Relaxed point defects in GeAs2Te4 (R-3m)

Each is one defect in a periodic cell, named by the atoms that it adds and removes. Nearby atoms may have rearranged, and its site needn't be the most stable one. Unless it was free, the lattice is the bulk crystal's, which may come from another functional.

One Te vacancy (As14Ge7Te27, charge +2), relaxed in r2SCAN+rVV10:
48
Lattice="-10.235 3.5455 0 -2.047 10.6365 0 0 -4.7273 -13.2562" pbc="T T T"
Ge -2.072 -1.222 -13.231
Ge -12.264 9.455 -13.21
Te -8.177 0.01 -11.505
Te -4.101 -0.005 -11.451
Te -2.079 3.541 -11.498
Te -4.129 7.105 -11.496
Te -10.236 3.5 -11.414
Te -6.169 3.564 -11.428
Te -8.234 7.078 -11.356
As -4.323 4.631 -9.753
As -10.261 1.426 -9.735
As -10.034 8.172 -9.732
As -6.196 1.148 -9.598
As -2.134 1.253 -9.614
As -6.093 8.299 -9.59
As -8.213 4.746 -9.528
Te -2.007 -1.137 -8.017
Te -8.197 2.325 -7.991
Te -4.108 2.38 -8.034
Te -10.219 5.932 -8.017
Te -6.103 5.9 -8.007
Te -8.155 9.427 -8.029
Te -4.071 7.059 -5.251
Te -4.129 -0.002 -5.226
Te -10.25 3.548 -5.242
Te -6.167 3.534 -5.236
Te -2.064 3.551 -5.193
Te -8.216 7.097 -5.248
Te -10.298 10.562 -5.24
As -2.029 1.181 -3.655
As -4.089 4.716 -3.672
As -8.178 4.762 -3.728
As -1.973 8.191 -3.696
As -6.095 8.286 -3.666
As -6.108 1.157 -3.618
As -10.218 8.245 -3.613
Te -4.088 2.356 -1.755
Te -8.175 2.38 -1.712
Te -10.238 5.899 -1.713
Te -6.129 5.912 -1.727
Te -2.018 5.917 -1.732
Te -4.088 9.443 -1.731
Te -8.174 9.459 -1.743
Ge -8.224 7.033 -0.086
Ge -6.017 10.625 -0.148
Ge -10.273 10.75 -0.111
Ge -6.139 3.632 -0.037
Ge -4.05 7.067 -0.003

One Te vacancy (As14Ge7Te27, charge -2), loosely relaxed in r2SCAN+rVV10:
48
Lattice="-10.235 3.5455 0 -2.047 10.6365 0 0 -4.7273 -13.2562" pbc="T T T"
Ge -1.99 -1.228 -13.16
Te -6.087 3.557 -11.616
Te -4.109 7.192 -11.574
Te -8.213 0.032 -11.493
Te -10.21 3.548 -11.484
Te -2.046 3.562 -11.509
Te -8.213 7.063 -11.515
Te -4.115 0.004 -11.424
As -2.131 1.212 -9.757
As -6.256 1.156 -9.688
As -10.18 1.263 -9.718
As -10.305 8.23 -9.746
As -8.225 4.862 -9.591
As -6.138 8.411 -9.56
As -4.087 4.694 -9.529
Te -2.025 -1.103 -8.056
Te -4.061 2.39 -8.067
Te -2.031 5.909 -8.081
Te -10.196 5.977 -8.07
Te -8.243 2.297 -8.013
Te -6.105 5.851 -7.997
Te -8.213 9.528 -8.046
Te -8.145 7.091 -5.426
Te -4.089 7.202 -5.386
Te -4.168 0.067 -5.273
Te -10.254 3.596 -5.254
Te -2.031 3.587 -5.26
Te -6.216 3.446 -5.248
Te -10.721 10.705 -4.675
As -8.195 4.8 -3.96
As -6.123 8.25 -3.941
As -1.952 1.241 -3.727
As -3.752 5.092 -3.699
As -6.156 1.313 -3.522
As -10.358 8.316 -3.434
As -1.797 6.344 -2.481
Te -4.064 2.467 -1.78
Te -6.094 5.969 -1.779
Te -4.038 9.449 -1.8
Te -8.142 2.419 -1.705
Te -10.255 5.892 -1.713
Te -8.168 9.445 -1.74
Ge -6.151 3.609 -0.199
Ge -6.021 10.644 -0.195
Ge -8.132 7.129 -0.066
Ge -4.19 7.186 -0.057
Ge -0.064 0.015 -0.048
Ge -10.12 10.717 -0.026

One As vacancy (As13Ge7Te28, charge -3), relaxed in r2SCAN+rVV10:
48
Lattice="-10.235 3.5455 0 -2.047 10.6365 0 0 -4.7273 -13.2562" pbc="T T T"
Ge -10.255 5.919 -13.187
Ge -12.25 9.355 -13.191
Ge -6.072 -1.103 -13.129
Ge -8.278 2.392 -13.137
Te -8.18 -0.001 -11.562
Te -4.06 0.027 -11.513
Te -10.256 3.538 -11.513
Te -6.143 3.527 -11.541
Te -2.037 3.536 -11.548
Te -8.196 7.085 -11.523
Te -4.099 7.097 -11.529
As -10.375 1.2 -9.597
As -8.325 4.768 -9.555
As -10.244 8.224 -9.587
As -6.093 8.274 -9.56
As -6.125 1.275 -9.548
As -4.174 4.653 -9.525
Te -2.033 -1.166 -8.123
Te -4.076 2.352 -8.099
Te -10.264 5.893 -8.117
Te -8.209 2.379 -8.008
Te -6.14 5.925 -8.017
Te -2.029 5.867 -8.032
Te -8.148 9.464 -8.03
Te -4.096 0.016 -5.289
Te -10.245 10.647 -5.252
Te -10.252 3.547 -5.239
Te -2.055 3.537 -5.246
Te -6.169 3.552 -5.246
Te -8.173 7.091 -5.247
Te -4.104 7.065 -5.221
As -6.116 1.134 -3.654
As -8.159 4.689 -3.661
As -1.998 1.232 -3.614
As -4.118 4.814 -3.595
As -10.212 8.189 -3.598
As -6.114 8.265 -3.636
As -1.958 8.279 -3.58
Te -8.163 2.359 -1.8
Te -4.078 2.357 -1.775
Te -10.228 5.926 -1.834
Te -6.105 5.907 -1.806
Te -2.007 5.911 -1.788
Te -8.16 9.448 -1.808
Te -4.078 9.45 -1.788
Ge -2.094 3.522 0.001
Ge -4.126 7.091 -0.023
Ge -6.149 10.651 -0.044

One Ge vacancy (As14Ge6Te28, charge -2), relaxed in r2SCAN+rVV10:
48
Lattice="-10.235 3.5455 0 -2.047 10.6365 0 0 -4.7273 -13.2562" pbc="T T T"
Ge -6.189 -1.188 -13.25
Ge -4.044 2.366 -13.255
Ge -10.258 5.955 -13.254
Te -8.233 -0.022 -11.521
Te -4.094 -0.021 -11.519
Te -10.241 3.543 -11.522
Te -6.154 3.545 -11.525
Te -2.079 3.564 -11.494
Te -8.191 7.093 -11.513
Te -4.064 7.075 -11.519
As -6.282 1.092 -9.778
As -2.092 1.337 -9.705
As -4.133 4.708 -9.661
As -6.032 8.239 -9.74
As -10.282 1.24 -9.579
As -8.195 4.737 -9.65
As -10.208 8.305 -9.583
Te -8.156 2.377 -8.063
Te -4.07 2.383 -8.069
Te -6.114 5.907 -8.072
Te -8.171 9.45 -8.089
Te -2.012 -1.184 -8.028
Te -10.196 5.934 -8.048
Te -2.026 5.92 -8.041
Te -4.103 0.002 -5.177
Te -10.245 3.533 -5.224
Te -6.157 3.549 -5.194
Te -2.077 3.518 -5.219
Te -8.198 7.073 -5.193
Te -4.115 7.076 -5.203
Te -10.262 10.638 -5.238
As -2.071 1.148 -3.682
As -2.004 8.21 -3.687
As -8.156 4.748 -3.597
As -4.091 4.716 -3.616
As -10.189 8.115 -3.565
As -6.248 1.217 -3.529
As -6.001 8.364 -3.48
Te -4.078 2.361 -1.751
Te -10.193 5.891 -1.772
Te -8.209 2.38 -1.741
Te -6.115 5.907 -1.742
Te -2.025 5.909 -1.742
Te -8.175 9.473 -1.747
Te -4.039 9.476 -1.74
Ge -2.032 3.503 0
Ge -8.233 7.091 -0.013
Ge -6.092 10.64 -0.016

One interstitial Te atom (As14Ge7Te29, charge -2), loosely relaxed in r2SCAN+rVV10:
50
Lattice="-10.235 3.5455 0 -2.047 10.6365 0 0 -4.7273 -13.2562" pbc="T T T"
Ge -1.954 -1.116 -13.24
Te -8.133 7.152 -11.753
Te -8.221 0.107 -11.655
Te -6.025 3.613 -11.743
Te -4.135 0.06 -11.636
Te -1.894 3.471 -11.551
Te -4.094 7.098 -11.557
Te -10.171 3.586 -11.516
As -6.15 1.42 -9.856
As -10.3 1.235 -9.759
As -3.819 4.722 -9.83
As -7.697 4.589 -9.655
As -10.167 8.605 -9.679
As -2.16 1.026 -9.636
As -6.471 8.407 -9.452
Te -4.067 2.418 -8.252
Te -8.603 6.714 -8.291
Te -2.269 -1.352 -8.063
Te -6.186 -0.711 -8.144
Te -8.18 2.31 -8.098
Te -1.942 5.896 -8.1
Te -5.757 5.375 -7.985
Te -10.965 5.43 -7.533
Te -4.12 0.042 -5.225
Te -10.235 3.351 -5.173
Te -2.154 3.631 -5.153
Te -4.137 7.063 -5.219
Te -10.263 10.635 -5.182
Te -6.171 3.524 -5.127
Te -8.221 7.138 -5.036
As -2.015 1.099 -3.613
As -6.091 1.227 -3.583
As -4.046 4.791 -3.594
As -8.11 4.684 -3.516
As -6.147 8.245 -3.533
As -10.228 8.302 -3.548
As -1.973 8.28 -3.526
Te -8.161 2.342 -1.78
Te -4.051 2.397 -1.8
Te -10.261 5.89 -1.764
Te -6.163 6.002 -1.778
Te -8.171 9.468 -1.797
Te -4.038 9.482 -1.811
Te -2.039 5.857 -1.696
Ge -6.11 3.543 -0.055
Ge -6.147 10.752 -0.125
Ge -0.059 0.044 -0.018
Ge -8.217 7.125 -0.044
Ge -4.011 7.05 -0.002
Ge -10.153 10.664 -0.022

One interstitial Te atom (As14Ge7Te29, charge -1, atomic moments summing to 0.5 μB), loosely relaxed in r2SCAN+rVV10:
50
Lattice="-10.235 3.5455 0 -2.047 10.6365 0 0 -4.7273 -13.2562" pbc="T T T"
Ge -1.957 -1.14 -13.255
Te -6.02 3.59 -11.709
Te -8.135 7.133 -11.704
Te -4.133 0.027 -11.606
Te -8.213 0.101 -11.647
Te -1.937 3.486 -11.541
Te -10.189 3.582 -11.489
Te -4.084 7.097 -11.534
As -6.131 1.344 -9.814
As -3.878 4.749 -9.768
As -10.175 8.6 -9.797
As -2.202 1.068 -9.692
As -10.281 1.249 -9.741
As -7.767 4.561 -9.694
As -6.241 8.366 -9.662
Te -8.892 6.561 -8.282
Te -4.125 2.412 -8.219
Te -8.144 9.755 -8.19
Te -2.188 -1.315 -8.113
Te -8.148 2.339 -8.083
Te -1.923 5.892 -8.108
Te -5.85 5.589 -8.022
Te -0.905 1.898 -7.441
Te -4.103 0.022 -5.226
Te -6.141 3.564 -5.166
Te -4.107 7.074 -5.198
Te -10.238 10.654 -5.204
Te -10.226 3.356 -5.134
Te -2.166 3.653 -5.092
Te -8.177 7.145 -5.048
As -6.063 1.24 -3.661
As -2.008 1.119 -3.588
As -4.051 4.808 -3.551
As -10.206 8.306 -3.559
As -8.115 4.705 -3.539
As -6.126 8.248 -3.521
As -1.967 8.269 -3.528
Te -8.163 2.345 -1.755
Te -4.049 2.4 -1.782
Te -10.243 5.902 -1.762
Te -6.17 5.996 -1.757
Te -8.154 9.482 -1.786
Te -4.028 9.467 -1.782
Te -2.021 5.865 -1.681
Ge -6.121 3.533 -0.054
Ge -8.189 7.176 -0.062
Ge -6.125 10.734 -0.093
Ge -10.24 3.58 -0.049
Ge -4.019 7.069 -0.016
Ge -10.17 10.666 0

One interstitial As atom (As15Ge7Te28, charge +5), loosely relaxed in r2SCAN+rVV10:
50
Lattice="-10.235 3.5455 0 -2.047 10.6365 0 0 -4.7273 -13.2562" pbc="T T T"
Ge -8.217 2.296 -13.2
Te -4.14 7.043 -11.555
Te -4.19 0.087 -11.538
Te -10.296 3.512 -11.453
Te -8.373 6.996 -11.481
Te -8.258 -0.03 -11.423
Te -6.237 3.471 -11.399
Te -2.148 3.564 -11.399
As -3.185 -1.784 -10.025
As -8.329 4.505 -9.707
As -10.097 1.1 -9.592
As -6.186 1.189 -9.607
As -1.992 1.36 -9.553
As -4.191 4.634 -9.555
As -10.484 8.302 -9.534
As -7.132 7.677 -9.229
Te -8.208 2.287 -8.02
Te -4.131 2.346 -7.986
Te -10.298 5.932 -7.987
Te -2.165 5.895 -7.976
Te -1.845 -1.038 -7.813
Te -6.245 5.621 -7.762
Te -8.421 9.479 -7.775
Te -10.35 3.521 -5.296
Te -2.128 3.531 -5.276
Te -4.162 -0.052 -5.207
Te -6.187 3.487 -5.188
Te -8.207 7.042 -5.197
Te -4.166 7.058 -5.236
Te -10.308 10.607 -5.214
As -2.035 1.2 -3.753
As -4.107 4.695 -3.71
As -10.167 8.248 -3.714
As -6.106 8.22 -3.654
As -2.11 8.306 -3.685
As -6.094 1.003 -3.634
As -8.038 4.709 -3.598
Te -2.097 5.919 -1.761
Te -4.144 2.332 -1.708
Te -8.249 2.354 -1.722
Te -10.274 5.897 -1.72
Te -6.174 5.878 -1.715
Te -8.253 9.394 -1.743
Te -4.135 9.468 -1.749
Ge -2.03 3.521 -0.188
Ge -4.014 7.199 -0.168
Ge -6.119 3.503 -0.064
Ge -10.139 3.585 -0.116
Ge -10.309 10.535 -0.119
Ge -6.223 10.624 -0.001

One interstitial As atom (As15Ge7Te28, charge +3), loosely relaxed in r2SCAN+rVV10:
50
Lattice="-10.235 3.5455 0 -2.047 10.6365 0 0 -4.7273 -13.2562" pbc="T T T"
Ge -6.141 5.911 -13.254
Ge -6.088 -1.219 -13.236
Ge -8.194 2.4 -13.222
Ge -10.317 5.821 -13.25
Te -8.183 0.007 -11.521
Te -4.097 0.017 -11.545
Te -10.258 3.536 -11.525
Te -6.132 3.57 -11.524
Te -2.042 3.558 -11.485
Te -8.213 7.083 -11.538
Te -4.094 7.083 -11.539
As -6.145 8.307 -9.94
As -10.163 1.08 -9.651
As -6.112 1.293 -9.7
As -2.061 1.288 -9.665
As -8.341 4.719 -9.655
As -4.055 4.748 -9.671
As -10.269 8.246 -9.669
Te -2.003 -1.173 -8.161
Te -8.178 2.354 -8.079
Te -4.057 2.395 -8.076
Te -6.157 5.84 -8.133
Te -2.005 5.883 -8.055
Te -8.162 9.55 -8.148
Te -10.224 5.928 -8.043
As -6.137 8.264 -6.631
Te -10.242 3.527 -5.228
Te -6.176 3.512 -5.187
Te -2.058 3.554 -5.189
Te -10.274 10.659 -5.211
Te -4.076 0.064 -5.128
Te -4.119 6.996 -5.115
Te -8.236 7.082 -5.108
As -6.18 1.165 -3.592
As -1.889 1.195 -3.612
As -8.169 4.63 -3.6
As -4.119 4.615 -3.558
As -2.004 8.31 -3.592
As -10.306 8.378 -3.607
As -6.129 8.251 -3.322
Te -8.191 2.352 -1.777
Te -4.104 2.339 -1.738
Te -10.212 5.919 -1.739
Te -6.136 5.893 -1.715
Te -2.05 5.902 -1.739
Te -8.187 9.464 -1.722
Te -4.068 9.465 -1.723
Ge -2.039 3.513 -0.043
Ge -10.146 3.64 -0.01
Ge -4.143 7.134 -0.025

One interstitial As atom (As15Ge7Te28, charge +4, atomic moments summing to 0.6 μB), loosely relaxed in r2SCAN+rVV10:
50
Lattice="-10.235 3.5455 0 -2.047 10.6365 0 0 -4.7273 -13.2562" pbc="T T T"
Ge -8.218 2.305 -13.225
Te -8.341 7.001 -11.551
Te -4.186 0.117 -11.543
Te -10.297 3.508 -11.456
Te -4.123 7.001 -11.534
Te -8.265 -0.032 -11.446
Te -6.246 3.482 -11.41
Te -2.131 3.543 -11.426
As -3.251 -1.834 -10.015
As -8.288 4.508 -9.709
As -10.12 1.123 -9.605
As -6.176 1.22 -9.625
As -1.979 1.357 -9.588
As -4.159 4.648 -9.586
As -10.449 8.342 -9.496
As -7.205 7.653 -9.164
Te -8.212 2.292 -8.021
Te -4.119 2.334 -8.002
Te -10.286 5.94 -7.989
Te -2.169 5.903 -7.987
Te -1.886 -1.078 -7.86
Te -6.184 5.598 -7.762
Te -8.45 9.564 -7.753
Te -10.34 3.512 -5.28
Te -2.137 3.521 -5.262
Te -4.16 -0.058 -5.215
Te -6.184 3.471 -5.188
Te -8.229 7.043 -5.211
Te -4.173 7.063 -5.228
Te -10.319 10.612 -5.192
As -2.033 1.19 -3.741
As -4.097 4.698 -3.695
As -10.166 8.239 -3.69
As -2.092 8.314 -3.684
As -6.083 1.041 -3.627
As -8.037 4.72 -3.597
As -6.11 8.215 -3.639
Te -8.25 2.347 -1.724
Te -4.148 2.327 -1.707
Te -10.275 5.878 -1.724
Te -6.186 5.879 -1.739
Te -2.098 5.905 -1.749
Te -8.255 9.389 -1.743
Te -4.148 9.443 -1.743
Ge -2.028 3.536 -0.18
Ge -10.156 3.568 -0.112
Ge -4.007 7.168 -0.131
Ge -10.294 10.567 -0.103
Ge -6.129 3.501 -0.041
Ge -6.219 10.64 -0.006

One interstitial As atom (As15Ge7Te28, charge +2, atomic moments summing to 0.5 μB), loosely relaxed in r2SCAN+rVV10:
50
Lattice="-10.235 3.5455 0 -2.047 10.6365 0 0 -4.7273 -13.2562" pbc="T T T"
Ge -6.12 -1.218 -13.225
Ge -8.198 2.386 -13.227
Ge -10.297 5.84 -13.248
Te -8.177 0.016 -11.536
Te -4.096 0.012 -11.55
Te -10.262 3.548 -11.524
Te -6.14 3.571 -11.533
Te -2.055 3.57 -11.498
Te -8.22 7.091 -11.536
Te -4.081 7.089 -11.547
As -6.147 8.336 -9.954
As -6.13 1.291 -9.714
As -2.055 1.311 -9.668
As -4.073 4.742 -9.701
As -10.287 8.282 -9.675
As -10.175 1.117 -9.62
As -8.328 4.733 -9.649
Te -2.008 -1.154 -8.165
Te -8.137 9.539 -8.181
Te -8.182 2.362 -8.064
Te -4.058 2.398 -8.079
Te -6.164 5.848 -8.137
Te -2.015 5.894 -8.051
Te -10.227 5.942 -8.04
As -6.141 8.265 -6.633
Te -10.238 3.515 -5.219
Te -6.175 3.505 -5.18
Te -2.054 3.55 -5.195
Te -10.262 10.653 -5.213
Te -4.068 0.058 -5.123
Te -4.147 7.01 -5.077
Te -8.231 7.065 -5.102
As -6.156 1.166 -3.564
As -1.905 1.179 -3.617
As -8.173 4.607 -3.595
As -10.292 8.343 -3.64
As -1.986 8.27 -3.589
As -4.104 4.622 -3.546
As -6.129 8.217 -3.308
Te -8.177 2.34 -1.768
Te -4.095 2.336 -1.734
Te -10.212 5.907 -1.743
Te -6.139 5.897 -1.709
Te -2.053 5.896 -1.728
Te -8.197 9.459 -1.716
Te -4.059 9.455 -1.725
Ge -2.037 3.528 -0.041
Ge -10.164 3.62 -0.017
Ge -4.108 7.126 -0.041
Ge -6.139 10.639 0

One interstitial Ge atom (As14Ge8Te28, charge +4), relaxed in r2SCAN+rVV10:
50
Lattice="-10.235 3.5455 0 -2.047 10.6365 0 0 -4.7273 -13.2562" pbc="T T T"
Ge -10.117 -1.139 -13.251
Te -8.182 0.01 -11.497
Te -4.158 -0.025 -11.523
Te -10.269 3.51 -11.496
Te -2.023 3.511 -11.468
Te -6.158 3.607 -11.497
Te -8.228 7.089 -11.526
Te -4.105 7.08 -11.477
As -2.286 1.012 -9.82
As -6.168 1.486 -9.815
As -3.816 4.634 -9.806
As -8.342 4.694 -9.751
As -6.071 8.228 -9.776
As -10.238 8.378 -9.78
As -10.251 1.173 -9.584
Te -2.063 -1.198 -8.088
Te -4.07 2.333 -8.104
Te -8.182 2.396 -8.084
Te -10.302 5.863 -8.112
Te -6.118 5.886 -8.119
Te -1.997 5.903 -8.063
Te -8.155 9.534 -8.104
Ge -8.204 7.107 -7.196
Te -4.064 -0.006 -5.197
Te -10.25 3.527 -5.194
Te -6.168 3.486 -5.205
Te -2.107 3.566 -5.22
Te -4.102 7.115 -5.241
Te -10.281 10.615 -5.212
Te -8.211 7.063 -4.67
As -6.056 1.113 -3.671
As -2.002 1.223 -3.652
As -4.1 4.77 -3.677
As -2.011 8.253 -3.659
As -8.165 4.43 -3.528
As -10.445 8.392 -3.548
As -5.852 8.36 -3.514
Te -8.211 2.287 -1.697
Te -4.106 2.391 -1.746
Te -10.227 5.89 -1.688
Te -6.115 5.904 -1.687
Te -2.093 5.915 -1.716
Te -8.159 9.455 -1.704
Te -4.063 9.511 -1.698
Ge -6.194 3.519 -0.063
Ge -2.054 3.513 -0.077
Ge -8.192 7.099 -0.051
Ge -6.121 10.764 -0.097
Ge -4.176 7.141 -0.018
Ge -10.11 10.498 -0.026

One interstitial Ge atom (As14Ge8Te28, charge +2), loosely relaxed in r2SCAN+rVV10:
50
Lattice="-10.235 3.5455 0 -2.047 10.6365 0 0 -4.7273 -13.2562" pbc="T T T"
Ge -6.103 -1.223 -13.222
Ge -8.198 2.403 -13.248
Ge -10.321 5.843 -13.233
Te -8.183 0.008 -11.531
Te -4.098 0.01 -11.535
Te -10.254 3.538 -11.527
Te -6.138 3.565 -11.535
Te -2.049 3.558 -11.512
Te -8.201 7.088 -11.524
Te -4.104 7.089 -11.531
As -6.13 8.32 -9.923
As -6.132 1.269 -9.697
As -2.026 1.296 -9.672
As -4.087 4.721 -9.663
As -10.265 8.282 -9.675
As -10.191 1.116 -9.639
As -8.286 4.707 -9.638
Te -1.966 -1.137 -8.152
Te -8.175 2.349 -8.066
Te -4.046 2.391 -8.068
Te -6.149 5.785 -8.1
Te -2.013 5.883 -8.052
Te -8.209 9.565 -8.147
Te -10.206 5.941 -8.046
Ge -6.141 8.269 -6.633
Te -4.085 0.119 -5.162
Te -10.263 3.513 -5.208
Te -6.19 3.517 -5.189
Te -2.058 3.561 -5.192
Te -10.262 10.66 -5.207
Te -8.274 7.05 -5.114
Te -4.076 6.982 -5.112
As -6.141 1.189 -3.602
As -1.947 1.204 -3.628
As -8.203 4.624 -3.593
As -4.098 4.645 -3.564
As -10.272 8.341 -3.623
As -2.01 8.265 -3.587
As -6.144 8.233 -3.338
Te -8.184 2.353 -1.754
Te -4.097 2.342 -1.73
Te -10.22 5.916 -1.742
Te -6.136 5.899 -1.726
Te -2.047 5.902 -1.731
Te -8.183 9.458 -1.733
Te -4.077 9.462 -1.738
Ge -2.034 3.508 -0.021
Ge -10.141 3.62 -0.031
Ge -4.123 7.132 -0.045
Ge -6.141 10.639 -0.002

Ge in place of one Te atom (As14Ge8Te27, charge -2), relaxed in r2SCAN+rVV10:
49
Lattice="-10.235 3.5455 0 -2.047 10.6365 0 0 -4.7273 -13.2562" pbc="T T T"
Ge -6.19 -1.191 -13.24
Ge -8.152 2.37 -13.205
Ge -10.262 5.85 -13.209
Ge -6.175 5.943 -13.188
Te -6.15 3.545 -11.552
Te -10.25 3.56 -11.561
Te -8.172 7.084 -11.561
Te -8.199 -0.011 -11.525
Te -4.115 0.002 -11.529
Te -2.043 3.535 -11.526
Te -4.104 7.09 -11.544
As -6.206 1.201 -9.678
As -2.081 1.185 -9.648
As -8.234 4.743 -9.648
As -6.211 8.29 -9.644
As -10.288 0.999 -9.391
As -3.967 4.818 -9.376
As -10.436 8.376 -9.421
Te -8.188 2.343 -8.052
Te -2.023 -1.206 -8.02
Te -4.043 2.389 -8.03
Te -10.217 5.938 -8.039
Te -6.096 5.908 -8.016
Te -8.192 9.476 -8.038
Ge -2.033 5.91 -7.892
Te -6.158 3.533 -5.259
Te -2.066 3.597 -5.292
Te -8.201 7.092 -5.259
Te -4.106 7.088 -5.29
Te -10.272 10.62 -5.299
Te -4.095 0.003 -5.25
Te -10.254 3.535 -5.246
As -6.124 1.147 -3.67
As -2.016 1.212 -3.656
As -4.033 4.725 -3.65
As -6.144 8.24 -3.66
As -8.131 4.666 -3.593
As -10.172 8.283 -3.645
As -2.056 8.272 -3.635
Te -8.166 2.37 -1.82
Te -4.077 2.355 -1.815
Te -10.215 5.909 -1.791
Te -6.121 5.916 -1.802
Te -2.033 5.912 -1.811
Te -8.17 9.442 -1.82
Te -4.052 9.459 -1.813
Ge -2.05 3.513 -0.029
Ge -4.089 7.134 -0.001
Ge -2.079 10.63 -0.02

As in place of one Ge atom (As33Ge15Te64, charge +1), relaxed in r2SCAN+rVV10:
112
Lattice="8.188 -4.7273 -13.2562 0 9.4547 -13.2562 8.188 4.7273 13.2562" pbc="T T T"
Te 8.167 4.732 -21.247
Te 8.205 2.36 -18.525
Te 6.161 5.896 -18.533
Te 10.247 5.894 -18.524
As 8.211 0.003 -16.929
As 6.158 3.519 -16.903
As 10.265 3.518 -16.901
As 4.141 7.058 -16.934
As 8.214 7.078 -16.905
As 12.286 7.06 -16.93
Te 8.189 -2.376 -15.008
Te 6.143 1.18 -15.027
Te 10.235 1.177 -15.028
Te 4.096 4.727 -15.029
Te 8.191 4.725 -15.027
Te 12.285 4.726 -15.029
Te 2.043 8.274 -15.008
Te 6.142 8.268 -15.029
Te 10.237 8.268 -15.028
Te 14.341 8.276 -15.005
Ge 10.235 -1.175 -13.257
Ge 8.181 2.365 -13.258
Ge 12.276 2.363 -13.257
Ge 6.135 5.908 -13.259
Ge 10.227 5.909 -13.259
Ge 14.317 5.9 -13.26
Te 8.178 0.002 -11.488
Te 6.13 3.547 -11.489
Te 10.224 3.548 -11.488
Te 4.084 7.091 -11.49
Te 8.179 7.093 -11.489
Te 12.271 7.093 -11.487
As 8.153 -2.337 -9.602
As 6.106 1.211 -9.608
As 10.195 1.208 -9.611
As 4.062 4.746 -9.608
As 8.149 4.746 -9.607
As 12.235 4.744 -9.609
As 2.008 8.288 -9.609
As 6.105 8.287 -9.608
As 10.187 8.285 -9.607
As 14.279 8.287 -9.602
Te 6.123 -1.166 -7.993
Te 10.212 -1.169 -7.996
Te 4.076 2.374 -7.994
Te 8.165 2.374 -7.995
Te 12.257 2.371 -7.998
Te 2.027 5.919 -7.996
Te 6.122 5.916 -7.995
Te 10.209 5.916 -7.995
Te 14.305 5.917 -7.999
Te 4.074 9.456 -7.995
Te 8.164 9.459 -7.993
Te 12.254 9.457 -7.99
Te 4.111 -0.002 -5.267
Te 8.201 -0.005 -5.266
Te 12.29 -0.002 -5.263
Te 2.064 3.536 -5.261
Te 6.155 3.537 -5.265
Te 10.245 3.536 -5.263
Te 14.335 3.533 -5.264
Te 4.107 7.082 -5.261
Te 8.199 7.08 -5.265
Te 12.288 7.08 -5.266
Te 6.154 10.622 -5.262
Te 10.243 10.621 -5.267
As 2.082 1.165 -3.655
As 6.176 1.168 -3.652
As 14.353 1.163 -3.652
As 4.127 4.709 -3.651
As 8.214 4.707 -3.653
As 12.302 4.708 -3.651
As 10.256 8.243 -3.652
As 8.212 11.79 -3.655
As 10.257 1.166 -3.649
As 6.169 8.245 -3.648
Te 4.095 2.361 -1.772
Te 8.19 2.361 -1.77
Te 12.284 2.362 -1.769
Te 6.143 5.906 -1.77
Te 10.237 5.905 -1.771
Te 8.19 9.451 -1.77
Ge 4.095 -0.001 -0.003
Ge 8.183 0 -0.001
Ge 12.271 0 0
As 16.365 0.001 0.006
Ge 6.139 3.546 -0.001
Ge 10.229 3.545 0
Ge 14.322 3.549 0
Ge 8.182 7.087 0
Ge 12.275 7.089 -0.001
Ge 10.232 10.632 -0.004
Te 2.025 1.178 1.746
Te 14.329 1.178 1.748
Te 8.179 11.832 1.749
Te 6.132 1.186 1.771
Te 10.227 1.187 1.772
Te 4.084 4.728 1.768
Te 8.177 4.729 1.769
Te 12.271 4.725 1.77
Te 6.132 8.276 1.769
Te 10.223 8.274 1.77
As 8.147 2.372 3.642
As 6.094 5.933 3.639
As 10.206 5.937 3.641
As 4.078 2.392 3.673
As 12.217 2.399 3.68
As 8.152 9.446 3.67
Te 6.122 3.559 5.263
Te 10.202 3.559 5.272
Te 8.162 7.092 5.264
Te 8.2 4.72 7.988
